Relaxed structures from a DFT study of HBr adsorbed on dried amorphous SiO2, with strained, exposed Si and 1.4 free OH per nm²

They can include metastable forms and reference structures, such as a clean host or a free molecule. Learned potentials proposed many of the starting structures, and made any amorphous part.

A slab (BrH9O58Si29), relaxed in r2SCAN+rVV10 with the first 34 atoms held:
97
Lattice="12.0481 0 0 -0.1842 12.0409 0 0 0 27" pbc="T T F"
H 6.495 8.504 5
H 1.397 2.37 5.221
H 5.891 4.253 5.189
H 11.44 11.547 5.236
O 0.269 11.591 5.618
O 0.771 2.226 5.933
O 8.161 3.645 6.092
H 10.633 4.226 6.212
Si 6.606 3.958 6.436
Si 6.571 8.685 6.449
Si 0.771 0.764 6.654
O 7.192 10.182 6.744
H 2.94 4.14 6.884
Si 9.444 3.98 7.027
O 5.941 2.668 7.147
O 7.549 7.546 7.092
O 5.076 8.57 7.086
O 2.237 0.405 7.21
O 6.488 5.182 7.481
O 9.145 0.083 7.704
O 11.695 0.874 7.784
O 9.067 5.368 7.81
O 3.884 10.753 7.875
O 9.703 2.679 7.951
Si 7.654 6.183 7.968
Si 7.948 10.878 8
Si 3.326 0.06 8.346
Si 10.2 1.178 8.301
Si 4.285 9.267 8.312
O 8.806 9.659 8.647
O 2.967 8.441 8.835
O 6.863 11.426 9.101
O 5.329 9.28 9.562
O 2.308 11.819 9.685
Si 3.071 4.289 8.36
O 3.16 5.882 8.516
O 4.481 1.132 8.638
Si 5.38 2.453 8.632
O 4.434 3.688 9.031
O 1.839 3.636 9.199
O 7.369 6.401 9.546
O 6.702 2.357 9.573
Si 2.872 7.029 9.592
O 10.383 1.066 9.877
O 1.402 6.748 10.216
Si 9.114 9.488 10.256
O 9.145 3.205 10.597
O 10.554 10.107 10.606
O 11.824 3.187 10.733
Si 1.396 3.329 10.739
O 4.085 7.119 10.674
Si 7.039 11.563 10.706
Si 7.719 2.481 10.794
O 8.999 7.968 10.776
Si 10.498 2.314 10.905
Si 7.704 7.005 11.011
Si 5.022 8.425 10.962
Si 1.986 0.289 11.148
O 7.965 10.309 11.076
O 8.162 0.872 11.194
O 2.07 1.926 11.214
O 0.256 11.916 11.411
O 6.437 7.891 11.518
O 5.73 11.888 11.596
O 1.766 4.627 11.67
Si 1.159 6.159 11.719
Si 11.266 10.77 11.914
O 4.253 9.383 11.999
O 6.976 3.077 12.056
O 8.016 5.887 12.131
O 2.743 11.612 12.249
O 10.368 1.632 12.342
O 11.685 6.076 12.28
O 1.848 7.34 12.62
O 0.128 9.607 12.571
Si 9.112 0.539 12.919
O 10.039 11.333 12.868
Si 3.515 10.407 13.018
Si 6.15 0.046 13.265
Si 1.093 8.582 13.389
O 7.546 11.645 13.378
H 11.527 1.805 13.454
Si 7.308 2.706 13.616
Si 8.198 5.682 13.752
O 6.081 1.593 13.862
O 8.635 1.82 13.878
Si 11.371 6.29 13.895
O 2.379 9.534 13.853
O 4.748 11.152 13.85
O 9.767 6.036 14.074
O 7.638 4.191 14.211
O -0.025 7.765 14.3
Br 0.532 1.919 14.485
O 7.256 6.688 14.594
H 0.048 4.305 14.743
H 7.538 7.597 14.707
O 0.163 5.263 14.804

A slab (BrH9O58Si29), relaxed in r2SCAN+rVV10 with the first 34 atoms held:
97
Lattice="12.0481 0 0 -0.1842 12.0409 0 0 0 27" pbc="T T F"
H 6.495 8.504 5
H 1.397 2.37 5.221
H 5.891 4.253 5.189
H 11.44 11.547 5.236
O 0.269 11.591 5.618
O 0.771 2.226 5.933
O 8.161 3.645 6.092
H 10.633 4.226 6.212
Si 6.606 3.958 6.436
Si 6.571 8.685 6.449
Si 0.771 0.764 6.654
O 7.192 10.182 6.744
H 2.94 4.14 6.884
Si 9.444 3.98 7.027
O 5.941 2.668 7.147
O 7.549 7.546 7.092
O 5.076 8.57 7.086
O 2.237 0.405 7.21
O 6.488 5.182 7.481
O 9.145 0.083 7.704
O 11.695 0.874 7.784
O 9.067 5.368 7.81
O 3.884 10.753 7.875
O 9.703 2.679 7.951
Si 7.654 6.183 7.968
Si 7.948 10.878 8
Si 3.326 0.06 8.346
Si 10.2 1.178 8.301
Si 4.285 9.267 8.312
O 8.806 9.659 8.647
O 2.967 8.441 8.835
O 6.863 11.426 9.101
O 5.329 9.28 9.562
O 2.308 11.819 9.685
Si 2.983 4.295 8.355
O 3.073 5.888 8.517
Si 5.342 2.505 8.634
O 4.484 1.142 8.651
O 4.339 3.699 9.005
O 1.75 3.642 9.206
O 6.598 2.634 9.643
O 7.391 6.405 9.551
Si 2.865 7.039 9.603
O 10.459 1.073 9.87
O 1.41 6.787 10.276
Si 9.113 9.529 10.275
O 9.171 3.243 10.541
O 4.101 7.122 10.661
O 10.529 10.166 10.725
Si 7.068 11.622 10.683
Si 7.734 2.518 10.76
Si 1.373 3.322 10.764
O 9.016 7.998 10.783
O 8.113 0.937 10.877
Si 10.459 2.296 10.921
O 11.813 3.155 10.873
Si 7.74 7.011 11.007
Si 5.05 8.417 10.956
O 7.957 10.338 11.084
Si 2.031 0.293 11.162
O 2.096 1.933 11.23
O 6.457 7.869 11.53
O 0.314 11.915 11.497
O 5.789 11.917 11.642
O 1.782 4.623 11.682
Si 1.215 6.166 11.768
O 4.317 9.383 12.015
Si 11.336 10.763 12.01
O 8.083 5.9 12.138
O 7.217 2.988 12.189
O 10.22 1.598 12.339
O 2.827 11.635 12.253
O 11.75 6.108 12.361
O 0.218 9.563 12.572
O 1.94 7.323 12.676
Si 3.61 10.434 13.024
O 10.247 11.331 13.135
Si 9.321 0.524 13.218
Si 6.257 0.077 13.277
O 7.689 11.705 13.322
Si 1.201 8.584 13.421
Si 7.518 2.653 13.749
Si 8.281 5.679 13.749
Br 4.426 4.936 13.804
O 2.471 9.563 13.872
O 4.856 11.165 13.866
O 6.248 1.574 13.977
Si 11.419 6.353 13.958
O 9.803 6.16 14.111
O 8.806 1.747 14.233
O 7.871 4.171 14.277
H 5.475 5.78 14.305
H 7.254 7.563 14.423
O 0.096 7.785 14.373
O 7.231 6.615 14.578
O 0.106 5.258 14.898
H 11.742 4.399 15.003

A slab (BrH9O58Si29), relaxed in r2SCAN+rVV10 with the first 34 atoms held:
97
Lattice="12.0481 0 0 -0.1842 12.0409 0 0 0 27" pbc="T T F"
H 6.495 8.504 5
H 1.397 2.37 5.221
H 5.891 4.253 5.189
H 11.44 11.547 5.236
O 0.269 11.591 5.618
O 0.771 2.226 5.933
O 8.161 3.645 6.092
H 10.633 4.226 6.212
Si 6.606 3.958 6.436
Si 6.571 8.685 6.449
Si 0.771 0.764 6.654
O 7.192 10.182 6.744
H 2.94 4.14 6.884
Si 9.444 3.98 7.027
O 5.941 2.668 7.147
O 7.549 7.546 7.092
O 5.076 8.57 7.086
O 2.237 0.405 7.21
O 6.488 5.182 7.481
O 9.145 0.083 7.704
O 11.695 0.874 7.784
O 9.067 5.368 7.81
O 3.884 10.753 7.875
O 9.703 2.679 7.951
Si 7.654 6.183 7.968
Si 7.948 10.878 8
Si 3.326 0.06 8.346
Si 10.2 1.178 8.301
Si 4.285 9.267 8.312
O 8.806 9.659 8.647
O 2.967 8.441 8.835
O 6.863 11.426 9.101
O 5.329 9.28 9.562
O 2.308 11.819 9.685
Si 2.976 4.291 8.354
O 3.07 5.883 8.531
O 4.484 1.142 8.65
Si 5.341 2.506 8.635
O 4.332 3.697 9.007
O 1.739 3.635 9.194
O 6.589 2.652 9.649
O 7.395 6.401 9.553
Si 2.847 7.043 9.602
O 10.468 1.078 9.869
O 1.386 6.809 10.261
Si 9.105 9.528 10.28
O 9.17 3.249 10.53
O 4.083 7.123 10.679
O 10.518 10.17 10.732
Si 7.07 11.627 10.682
O 8.119 0.94 10.84
Si 7.737 2.519 10.755
Si 1.364 3.325 10.755
O 9.01 7.997 10.786
Si 10.453 2.301 10.918
O 11.807 3.163 10.876
Si 7.743 7 11.019
Si 5.052 8.429 10.956
O 7.944 10.335 11.083
Si 2.027 0.297 11.161
O 2.09 1.939 11.223
O 6.44 7.845 11.521
O 0.31 11.918 11.493
O 5.791 11.936 11.641
O 1.772 4.643 11.65
Si 1.184 6.178 11.749
O 4.314 9.393 12.009
Si 11.333 10.766 12.012
O 8.074 5.882 12.144
O 7.233 2.966 12.194
O 10.205 1.606 12.335
H 4.404 5.823 12.31
O 11.728 6.125 12.346
O 2.822 11.641 12.253
O 0.222 9.566 12.564
O 1.934 7.32 12.659
Si 3.61 10.444 13.024
O 10.26 11.342 13.145
Si 9.332 0.529 13.233
Si 6.261 0.089 13.277
O 7.695 11.727 13.302
Si 1.201 8.585 13.415
Br 4.526 5.131 13.557
Si 7.54 2.653 13.758
Si 8.274 5.703 13.77
O 2.475 9.559 13.864
O 4.854 11.181 13.859
O 6.258 1.583 13.992
Si 11.415 6.351 13.954
O 9.815 6.127 14.121
O 8.823 1.746 14.256
O 7.859 4.173 14.281
O 0.101 7.783 14.365
H 6.425 6.633 14.539
O 7.377 6.766 14.587
O 0.14 5.254 14.864
H 11.76 4.406 14.996

A slab (BrH9O58Si29), relaxed in r2SCAN+rVV10 with the first 34 atoms held:
97
Lattice="12.0481 0 0 -0.1842 12.0409 0 0 0 27" pbc="T T F"
H 6.495 8.504 5
H 1.397 2.37 5.221
H 5.891 4.253 5.189
H 11.44 11.547 5.236
O 0.269 11.591 5.618
O 0.771 2.226 5.933
O 8.161 3.645 6.092
H 10.633 4.226 6.212
Si 6.606 3.958 6.436
Si 6.571 8.685 6.449
Si 0.771 0.764 6.654
O 7.192 10.182 6.744
H 2.94 4.14 6.884
Si 9.444 3.98 7.027
O 5.941 2.668 7.147
O 7.549 7.546 7.092
O 5.076 8.57 7.086
O 2.237 0.405 7.21
O 6.488 5.182 7.481
O 9.145 0.083 7.704
O 11.695 0.874 7.784
O 9.067 5.368 7.81
O 3.884 10.753 7.875
O 9.703 2.679 7.951
Si 7.654 6.183 7.968
Si 7.948 10.878 8
Si 3.326 0.06 8.346
Si 10.2 1.178 8.301
Si 4.285 9.267 8.312
O 8.806 9.659 8.647
O 2.967 8.441 8.835
O 6.863 11.426 9.101
O 5.329 9.28 9.562
O 2.308 11.819 9.685
Si 2.98 4.29 8.355
O 3.061 5.883 8.529
Si 5.342 2.505 8.634
O 4.483 1.143 8.651
O 4.337 3.698 9.005
O 1.747 3.63 9.2
O 6.596 2.639 9.642
O 7.398 6.399 9.554
Si 2.859 7.043 9.604
O 10.463 1.073 9.869
O 1.397 6.816 10.271
Si 9.107 9.522 10.278
O 9.17 3.243 10.541
O 4.087 7.124 10.673
O 10.525 10.161 10.725
Si 7.07 11.621 10.683
Si 7.734 2.517 10.757
Si 1.368 3.316 10.758
O 9.014 7.992 10.784
O 8.116 0.937 10.864
Si 10.456 2.295 10.92
O 11.809 3.158 10.872
Si 7.742 7 11.02
Si 5.054 8.417 10.953
O 7.953 10.336 11.084
Si 2.028 0.289 11.162
O 2.09 1.93 11.231
O 6.451 7.857 11.519
O 0.311 11.909 11.494
O 5.79 11.921 11.643
O 1.772 4.633 11.661
Si 1.186 6.165 11.742
O 4.314 9.379 12.015
Si 11.332 10.758 12.008
O 8.073 5.885 12.15
O 7.212 2.976 12.187
O 10.222 1.595 12.337
O 11.728 6.136 12.332
O 2.819 11.628 12.255
O 0.226 9.553 12.555
O 1.947 7.29 12.688
Si 3.613 10.433 13.023
O 10.254 11.331 13.137
Si 9.328 0.524 13.223
Si 6.259 0.078 13.278
O 7.693 11.718 13.314
Si 1.195 8.579 13.419
H 3.527 6.382 13.481
Si 7.524 2.653 13.749
Si 8.272 5.701 13.773
Si 11.419 6.338 13.944
O 2.476 9.543 13.865
O 4.851 11.171 13.863
O 6.249 1.577 13.983
Br 4.381 5.394 14.075
O 9.827 6.084 14.119
O 8.815 1.755 14.233
O 7.813 4.178 14.279
O 0.094 7.776 14.362
H 6.458 6.667 14.602
O 7.415 6.782 14.604
O 0.177 5.248 14.833
H 11.823 4.387 14.96
